Relaxed crystal structures

Ba2ZnReO6 (Fm-3m), relaxed in r2SCAN:
{"group": "Fm-3m", "cell": {"a": 8.102}, "sites": [["Ba", "8c", 0.25, 0.25, 0.25], ["Zn", "4a", 0, 0, 0], ["Re", "4b", 0.5, 0.5, 0.5], ["O", "24e", 0.2623, 0, 0]]}

Ba2YReO6 (Fm-3m), relaxed in r2SCAN:
{"group": "Fm-3m", "cell": {"a": 8.381}, "sites": [["Ba", "8c", 0.25, 0.25, 0.25], ["Y", "4a", 0, 0, 0], ["Re", "4b", 0.5, 0.5, 0.5], ["O", "24e", 0.2656, 0, 0]]}

Sr2TiReO6 (Fm-3m), relaxed in r2SCAN:
{"group": "Fm-3m", "cell": {"a": 7.879}, "sites": [["Sr", "8c", 0.25, 0.25, 0.25], ["Ti", "4a", 0, 0, 0], ["Re", "4b", 0.5, 0.5, 0.5], ["O", "24e", 0.2483, 0, 0]]}

Ba2HfReO6 (Fm-3m), relaxed in r2SCAN:
{"group": "Fm-3m", "cell": {"a": 8.222}, "sites": [["Ba", "8c", 0.25, 0.25, 0.25], ["Hf", "4a", 0, 0, 0], ["Re", "4b", 0.5, 0.5, 0.5], ["O", "24e", 0.2532, 0, 0]]}

Sr2MgReO6 (I4/m), relaxed in r2SCAN:
{"group": "I4/m", "cell": {"a": 5.549, "c": 7.952}, "sites": [["Sr", "4d", 0, 0.5, 0.25], ["Mg", "2b", 0, 0, 0.5], ["Re", "2a", 0, 0, 0], ["O", "4e", 0, 0, 0.2419], ["O", "8h", 0.2709, 0.2115, 0]]}

La2MgReO6 (R-3), relaxed in r2SCAN:
{"group": "R-3", "cell": {"a": 5.674, "c": 13.476}, "sites": [["La", "6c", 0, 0, 0.2502], ["Mg", "3b", 0, 0, 0.5], ["Re", "3a", 0, 0, 0], ["O", "18f", 0.0876, 0.3308, 0.0826]]}

Sr2GeReO6 (Fm-3m), relaxed in r2SCAN:
{"group": "Fm-3m", "cell": {"a": 7.799}, "sites": [["Sr", "8c", 0.25, 0.25, 0.25], ["Ge", "4a", 0, 0, 0], ["Re", "4b", 0.5, 0.5, 0.5], ["O", "24e", 0.2416, 0, 0]]}
